Relaxed crystal structures

In3GaAs4 (I-42m), relaxed in r2SCAN:
{"group": "I-42m", "cell": {"a": 5.999, "c": 11.977}, "sites": [["Ga", "2a", 0, 0, 0], ["In", "2b", 0, 0, 0.5], ["In", "4d", 0, 0.5, 0.25], ["As", "8i", 0.2372, 0.2372, 0.1199]]}

TlInGa2N4 (I-42m), relaxed in r2SCAN:
{"group": "I-42m", "cell": {"a": 4.757, "c": 9.744}, "sites": [["In", "2a", 0, 0, 0], ["Tl", "2b", 0, 0, 0.5], ["Ga", "4d", 0, 0.5, 0.25], ["N", "8i", 0.2418, 0.2418, 0.1435]]}

LaIn2GaN4 (I-42m), relaxed in r2SCAN:
{"group": "I-42m", "cell": {"a": 5.202, "c": 9.253}, "sites": [["La", "2a", 0, 0, 0], ["Ga", "2b", 0, 0, 0.5], ["In", "4d", 0, 0.5, 0.25], ["N", "8i", 0.2154, 0.2154, 0.3744]]}

LaSc2GaN4 (I-42m), relaxed in r2SCAN:
{"group": "I-42m", "cell": {"a": 5.44, "c": 7.8}, "sites": [["La", "2a", 0, 0, 0], ["Ga", "2b", 0, 0, 0.5], ["Sc", "4d", 0, 0.5, 0.25], ["N", "8i", 0.2157, 0.2157, 0.3615]]}
